Relaxed point defects in Cu2InAlTe4 (I-4)

Each is one defect in a periodic cell, named by the atoms that it adds and removes. Nearby atoms may have rearranged, and its site needn't be the most stable one. Unless it was free, the lattice is the bulk crystal's, which may come from another functional.

Co in place of one Cu atom (Al6CoCu11In6Te24, charge +2, atomic moments summing to 1.9 μB), relaxed in r2SCAN+rVV10:
48
Lattice="3.0532 -9.1595 -6.0909 3.0532 9.1595 -6.0909 9.1595 -3.0532 6.0909" pbc="T T T"
Cu 6.119 -3.046 -9.15
Cu 6.087 3.047 -9.158
Al 9.161 -0.026 -9.11
Te 4.504 -4.416 -7.696
Te 7.688 -1.659 -7.667
Te 4.516 1.671 -7.672
In 6.12 -6.075 -6.123
Cu 9.142 -3.069 -6.097
In 6.092 0.001 -6.054
In 12.17 0.022 -6.051
Cu 9.146 3.045 -6.105
Cu 3.058 3.055 -6.093
In 6.148 6.071 -6.043
Te 4.458 -7.705 -4.525
Te 7.754 -4.504 -4.503
Te 13.862 -4.499 -4.516
Te 4.426 -1.612 -4.492
Te 10.529 -1.619 -4.506
Te 7.77 1.609 -4.503
Te 4.445 4.493 -4.497
Cu 9.154 -6.107 -3.059
Cu 9.149 -0.006 -3.051
Al 12.185 3.042 -3.057
Al 6.1 -3.053 -3.034
Al 12.202 -3.022 -3.02
Cu 3.045 0.004 -3.044
Al 6.112 3.049 -3.031
Cu 9.158 6.09 -3.043
Te 10.748 -10.786 -1.6
Te 7.555 -7.488 -1.604
Te 4.645 -4.73 -1.611
Te 10.76 -4.716 -1.613
Te 1.472 -1.421 -1.582
Te 7.557 -1.391 -1.591
Te 4.654 1.388 -1.592
Te 10.764 1.373 -1.6
Te 7.558 4.718 -1.584
Cu 12.205 -6.095 -0.015
In 9.163 -3.055 -0.002
Cu 6.109 0.002 -0.007
In 9.151 3.026 -0.022
Te 10.821 -7.539 1.574
Te 7.494 -4.657 1.568
Te 10.827 -1.453 1.574
Te 4.734 -1.438 1.594
Te 7.5 1.449 1.584
Al 9.19 0.02 3.023
Co 9.15 -3.054 6.061

Co in place of one Cu atom (Al6CoCu11In6Te24, charge +4, atomic moments summing to 3.4 μB), relaxed in r2SCAN+rVV10:
48
Lattice="3.0532 -9.1595 -6.0909 3.0532 9.1595 -6.0909 9.1595 -3.0532 6.0909" pbc="T T T"
Cu 6.121 -3.054 -9.154
Cu 6.079 3.052 -9.154
Al 9.17 -0.025 -9.114
Te 4.513 -4.411 -7.696
Te 7.697 -1.674 -7.679
Te 4.522 1.683 -7.671
In 6.117 -6.08 -6.118
Cu 9.155 -3.055 -6.098
In 6.1 -0.011 -6.057
In 6.133 6.086 -6.057
In 12.188 0.015 -6.042
Te 4.464 -7.694 -4.509
Te 7.775 -4.508 -4.514
Te 13.856 -4.505 -4.5
Te 4.422 -1.608 -4.505
Te 10.525 -1.62 -4.493
Te 7.776 1.614 -4.514
Te 4.436 4.494 -4.52
Cu 9.15 -6.115 -3.061
Cu 3.05 0.012 -3.058
Cu 9.138 -0.008 -3.061
Cu 9.159 6.083 -3.054
Al 6.102 -3.056 -3.036
Al 12.207 -3.03 -3.001
Al 12.197 3.045 -3.036
Al 6.098 3.062 -3.035
Te 10.738 -10.797 -1.596
Te 7.562 -7.493 -1.599
Te 4.64 -4.736 -1.612
Te 10.742 -4.728 -1.605
Te 1.476 -1.405 -1.591
Te 7.558 -1.384 -1.594
Te 4.651 1.381 -1.604
Te 10.741 1.373 -1.604
Te 7.561 4.725 -1.59
Co 12.205 -12.206 -0.005
Cu 6.096 -6.118 -0.021
Cu 12.204 -6.096 -0.017
In 9.167 -3.051 0.021
Cu 6.11 0.004 -0.012
Cu 12.207 0 -0.019
In 9.144 3.037 -0.003
Te 10.829 -7.532 1.576
Te 7.484 -4.67 1.57
Te 4.747 -1.452 1.583
Te 10.832 -1.437 1.571
Te 7.49 1.439 1.588
Al 9.183 0.018 3.046

Co in place of one Cu atom (Al6CoCu11In6Te24, atomic moments summing to 1.9 μB), relaxed in r2SCAN+rVV10:
48
Lattice="3.0532 -9.1595 -6.0909 3.0532 9.1595 -6.0909 9.1595 -3.0532 6.0909" pbc="T T T"
Cu 6.094 -3.03 -9.165
Al 9.173 -0.013 -9.106
Cu 6.08 3.087 -9.105
Te 4.49 -4.447 -7.706
Te 7.695 -1.661 -7.674
Te 4.495 1.654 -7.675
Co 3.157 -9.069 -6.073
In 6.119 -6.073 -6.122
Cu 9.161 -3.054 -6.091
In 6.089 -0.006 -6.082
Cu 9.147 3.038 -6.092
Te 13.896 -4.466 -4.568
Te 7.761 -4.499 -4.501
Te 4.434 -1.611 -4.495
Te 10.559 -1.604 -4.506
Te 7.751 1.596 -4.502
Te 4.447 4.504 -4.505
Te 4.5 -7.639 -4.439
Al 12.228 -3.056 -3.068
Al 12.184 3.034 -3.073
Cu 9.141 6.085 -3.055
Cu 9.152 -6.11 -3.042
Al 6.103 -3.054 -3.048
Cu 3.025 -0.01 -3.039
Cu 9.156 -0.005 -3.047
Al 6.095 3.047 -3.049
Te 10.764 -10.863 -1.596
Te 7.563 -7.509 -1.575
Te 4.658 -4.7 -1.581
Te 10.776 -4.712 -1.61
Te 1.408 -1.416 -1.595
Te 7.55 -1.399 -1.59
Te 4.644 1.389 -1.593
Te 10.75 1.392 -1.594
Te 7.545 4.691 -1.585
In 9.174 -9.184 -0.015
Cu 12.211 -6.113 -0.008
In 9.168 -3.059 -0.021
In 3.044 -3.047 -0.009
Cu 6.095 -0.005 0.001
Cu 12.208 0.008 -0.004
In 9.159 3.045 0.015
Te 10.807 -7.557 1.576
Te 7.497 -4.658 1.561
Te 4.698 -1.452 1.593
Te 10.811 -1.453 1.574
Te 7.492 1.439 1.593
Al 9.148 -0.02 3.036

Co in place of one Cu atom (Al6CoCu11In6Te24, charge -2, atomic moments summing to 1.8 μB), relaxed in r2SCAN+rVV10:
48
Lattice="3.0532 -9.1595 -6.0909 3.0532 9.1595 -6.0909 9.1595 -3.0532 6.0909" pbc="T T T"
Co 6.101 -0.04 -12.074
Cu 6.112 -3.058 -9.135
Cu 6.101 3.046 -9.141
Te 4.49 -4.455 -7.693
Te 7.713 -1.639 -7.692
Te 4.503 1.65 -7.675
Cu 3.063 -3.077 -6.07
Cu 9.212 -3.001 -6.133
In 6.098 -0.014 -6.079
Cu 9.129 3.043 -6.051
In 6.12 -6.088 -6.036
Te 4.392 -7.726 -4.536
Te 13.871 -4.502 -4.503
Te 7.837 -4.425 -4.526
Te 4.451 -1.623 -4.476
Te 10.586 -1.59 -4.502
Te 7.748 1.594 -4.484
Te 4.453 4.492 -4.506
Al 6.087 -9.123 -3.077
Al 12.204 -3.053 -3.054
Cu 3.04 0.021 -3.063
Cu 9.14 -6.078 -3.041
Al 6.144 -3.075 -3.048
Cu 9.173 -0.007 -3.034
Al 6.081 3.056 -3.047
Te 7.452 -7.422 -1.633
Te 4.729 -4.77 -1.636
Te 10.788 -4.727 -1.583
Te 7.547 -1.391 -1.575
Te 1.343 -1.252 -1.612
Te 4.66 1.395 -1.592
Te 10.761 1.429 -1.599
Te 7.555 4.689 -1.602
In 9.204 -9.16 -0.151
In 3.026 -3.026 -0.14
In 9.166 -3.062 0.002
Cu 6.069 -0.02 0.008
Cu 12.218 0.029 -0.032
In 9.105 3.007 0.078
Te 10.833 -1.416 1.546
Te 10.807 -7.527 1.626
Te 7.485 -4.669 1.569
Te 4.682 -1.454 1.609
Te 7.434 1.368 1.663
Cu 6.111 -3.059 3.043
Al 9.167 -6.065 3.055
Al 9.157 -0.055 3.07
Te 7.834 -1.817 4.489

Co in place of one Cu atom (Al6CoCu11In6Te24, charge -1, atomic moments summing to 1.2 μB), relaxed in r2SCAN+rVV10:
48
Lattice="3.0532 -9.1595 -6.0909 3.0532 9.1595 -6.0909 9.1595 -3.0532 6.0909" pbc="T T T"
Co 6.116 -0.045 -12.114
Cu 6.103 -3.05 -9.15
Cu 6.098 3.041 -9.146
Te 4.491 -4.455 -7.706
Te 7.702 -1.655 -7.686
Te 4.494 1.652 -7.677
In 6.106 -6.098 -6.068
Cu 3.054 -3.079 -6.092
Cu 9.18 -3.033 -6.108
In 6.096 -0.01 -6.089
Cu 9.141 3.05 -6.085
Te 4.396 -7.73 -4.544
Te 7.79 -4.465 -4.502
Te 13.875 -4.494 -4.529
Te 4.439 -1.618 -4.497
Te 10.574 -1.595 -4.511
Te 7.752 1.6 -4.501
Te 4.45 4.505 -4.523
Al 6.074 -9.148 -3.072
Al 6.115 -3.058 -3.051
Al 12.218 -3.063 -3.058
Cu 3.032 -0.002 -3.053
Al 6.093 3.059 -3.056
Cu 9.133 -6.103 -3.032
Cu 9.165 -0.003 -3.046
Al 12.207 3.067 -3.034
Cu 9.165 6.112 -3.028
Te 7.514 -7.504 -1.595
Te 4.656 -4.718 -1.607
Te 10.771 -4.718 -1.594
Te 7.544 -1.392 -1.587
Te 1.403 -1.336 -1.576
Te 4.652 1.4 -1.611
Te 10.75 1.412 -1.592
Te 7.547 4.694 -1.597
Te 10.818 -10.905 -1.543
In 9.187 -9.175 -0.056
In 3.034 -3.028 -0.05
In 9.155 -3.061 -0.008
Cu 6.065 -0.013 -0.01
Cu 12.203 0.011 -0.013
In 9.112 3.019 0.059
Te 10.799 -7.552 1.595
Te 7.488 -4.66 1.582
Te 4.691 -1.458 1.598
Te 10.807 -1.438 1.573
Te 7.436 1.387 1.635
Al 9.133 -0.035 3.067

Co in place of one Cu atom (Al6CoCu11In6Te24, charge +1, atomic moments summing to 2.7 μB), relaxed in r2SCAN+rVV10:
48
Lattice="3.0532 -9.1595 -6.0909 3.0532 9.1595 -6.0909 9.1595 -3.0532 6.0909" pbc="T T T"
Cu 6.116 -3.045 -9.143
Al 9.161 -0.027 -9.115
Cu 6.092 3.051 -9.146
Te 4.494 -4.427 -7.693
Te 7.694 -1.657 -7.664
Te 4.507 1.664 -7.672
In 6.123 -6.074 -6.135
Cu 9.143 -3.069 -6.087
In 6.091 0.002 -6.069
In 12.169 0.023 -6.053
Cu 9.149 3.045 -6.096
Cu 3.059 3.057 -6.087
In 6.148 6.071 -6.049
Te 4.463 -7.702 -4.522
Te 7.748 -4.511 -4.499
Te 13.854 -4.5 -4.512
Te 4.433 -1.609 -4.493
Te 10.534 -1.616 -4.501
Te 7.761 1.603 -4.502
Te 4.448 4.499 -4.495
Cu 9.155 -6.106 -3.05
Al 12.179 3.039 -3.07
Al 6.102 -3.05 -3.049
Al 12.198 -3.023 -3.024
Cu 3.05 0.005 -3.042
Cu 9.151 -0.002 -3.046
Al 6.111 3.046 -3.045
Cu 9.159 6.092 -3.036
Te 10.753 -10.778 -1.599
Te 7.55 -7.496 -1.601
Te 4.656 -4.721 -1.606
Te 10.765 -4.712 -1.606
Te 1.467 -1.429 -1.588
Te 7.55 -1.396 -1.592
Te 4.66 1.393 -1.588
Te 10.768 1.379 -1.598
Te 7.547 4.711 -1.585
Cu 12.207 -6.097 -0.008
In 9.161 -3.053 -0.021
Cu 6.114 0.003 0.001
In 9.149 3.026 -0.035
Te 10.817 -7.544 1.579
Te 7.498 -4.65 1.569
Te 10.822 -1.46 1.573
Te 4.728 -1.439 1.598
Te 7.505 1.456 1.588
Al 9.194 0.02 3.007
Co 9.153 -3.055 6.063
